Relaxed crystal structures

Ti2TaO3 (P4/mmm), relaxed in r2SCAN:
{"group": "P4/mmm", "cell": {"a": 4.094, "c": 4.147}, "sites": [["Ta", "1c", 0.5, 0.5, 0], ["Ti", "2e", 0, 0.5, 0.5], ["O", "2f", 0, 0.5, 0], ["O", "1b", 0, 0, 0.5]]}

Ta2NbO3 (P4/mmm), relaxed in r2SCAN:
{"group": "P4/mmm", "cell": {"a": 4.227, "c": 4.183}, "sites": [["Nb", "1c", 0.5, 0.5, 0], ["Ta", "2e", 0, 0.5, 0.5], ["O", "2f", 0, 0.5, 0], ["O", "1b", 0, 0, 0.5]]}

Ti3TaO2 (Cmcm), relaxed in r2SCAN:
{"group": "Cmcm", "cell": {"a": 3.031, "b": 5.023, "c": 19.568}, "sites": [["Ti", "4a", 0, 0, 0], ["Ti", "8f", 0, 0.3348, 0.1303], ["Ta", "4c", 0, 0.8707, 0.25], ["O", "8f", 0, 0.3376, 0.5641]]}

Ti2O (Cmcm), relaxed in r2SCAN:
{"group": "Cmcm", "cell": {"a": 2.933, "b": 5.116, "c": 19.691}, "sites": [["Ti", "4a", 0, 0, 0], ["Ti", "8f", 0, 0.3385, 0.1336], ["Ti", "4c", 0, 1.0146, 0.25], ["O", "8f", 0, 0.3278, 0.5665]]}

LiTa3O3 (Pm-3m), relaxed in r2SCAN:
{"group": "Pm-3m", "cell": {"a": 4.277}, "sites": [["Li", "1a", 0, 0, 0], ["Ta", "3c", 0, 0.5, 0.5], ["O", "3d", 0.5, 0, 0]]}

Ta2WO3 (P4/mmm), relaxed in r2SCAN:
{"group": "P4/mmm", "cell": {"a": 4.193, "c": 4.156}, "sites": [["W", "1c", 0.5, 0.5, 0], ["Ta", "2e", 0, 0.5, 0.5], ["O", "2f", 0, 0.5, 0], ["O", "1b", 0, 0, 0.5]]}

TaO (P-62m), relaxed in r2SCAN:
{"group": "P-62m", "cell": {"a": 4.914, "c": 3.339}, "sites": [["Ta", "1a", 0, 0, 0], ["Ta", "2d", "1/3", "2/3", 0.5], ["O", "3f", 0.4119, 0, 0]]}

TaO (C2/m), relaxed in r2SCAN:
{"group": "C2/m", "cell": {"a": 9.335, "b": 4.178, "c": 6.243, "beta": 102.9}, "sites": [["Ta", "2c", 0, 0, 0.5], ["Ta", "4i", 0.3396, 0, 0.2002], ["Ta", "4i", 0.3542, 0, 0.6664], ["O", "2b", 0, 0.5, 0], ["O", "4i", 0.1257, 0, 0.2505], ["O", "4i", 0.1846, 0, 0.8552]]}
